Relaxed structures from a DFT study of gaseous Sb(OEt)2; name: diethoxoantimony

They can include metastable forms and fragments. An ion may have rearranged or come apart. Learned potentials proposed many of the starting structures.

The neutral form of Sb(OEt)2 (4 C, 10 H, 2 O and 1 Sb atoms, doublet), relaxed in ωB97X-D3(BJ):
17
pbc="F F F"
Sb 1.363 -0.387 1.374
C 2.209 1.486 -1.643
C 1.047 0.529 -1.421
O 1.412 -0.555 -0.572
H 3.074 0.951 -2.065
H 2.52 1.95 -0.693
H 1.923 2.292 -2.338
H 0.724 0.088 -2.38
H 0.18 1.074 -1.004
C -2.111 -1.498 1.774
C -1.552 -0.402 0.88
O -0.468 0.282 1.503
H -1.348 -2.269 1.97
H -2.436 -1.081 2.739
H -2.975 -1.988 1.296
H -1.237 -0.825 -0.092
H -2.327 0.355 0.669

The cation of Sb(OEt)2 (4 C, 10 H, 2 O and 1 Sb atoms, charge +1, singlet), relaxed in ωB97X-D3(BJ):
17
pbc="F F F"
Sb 0.785 -0.819 1.268
C 1.933 0.237 -2.087
C 1.423 -1.121 -1.657
O 1.726 -1.354 -0.245
H 3.013 0.33 -1.902
H 1.401 1.047 -1.562
H 1.757 0.367 -3.166
H 1.934 -1.939 -2.184
H 0.338 -1.219 -1.806
C -1.82 0.547 2.448
C -1.819 0.603 0.935
O -0.643 -0.012 0.348
H -1.816 -0.494 2.818
H -0.962 1.093 2.879
H -2.731 1.021 2.843
H -2.683 0.073 0.506
H -1.835 1.639 0.565

The anion of Sb(OEt)2 (4 C, 10 H, 2 O and 1 Sb atoms, charge -1, singlet), relaxed in ωB97X-D3(BJ):
17
pbc="F F F"
Sb 1.569 0.986 -1.713
C -1.559 1.255 0.209
C -1.222 1.857 -1.155
O -0.45 0.995 -1.945
H -2.197 1.938 0.801
H -0.629 1.056 0.765
H -2.094 0.298 0.083
H -2.167 2.081 -1.7
H -0.701 2.827 -0.999
C 1.209 -1.993 1.402
C 1.138 -1.383 0.003
O 1.554 -0.047 0.045
H 0.556 -1.437 2.095
H 2.239 -1.939 1.792
H 0.891 -3.051 1.394
H 1.766 -1.976 -0.698
H 0.098 -1.465 -0.377
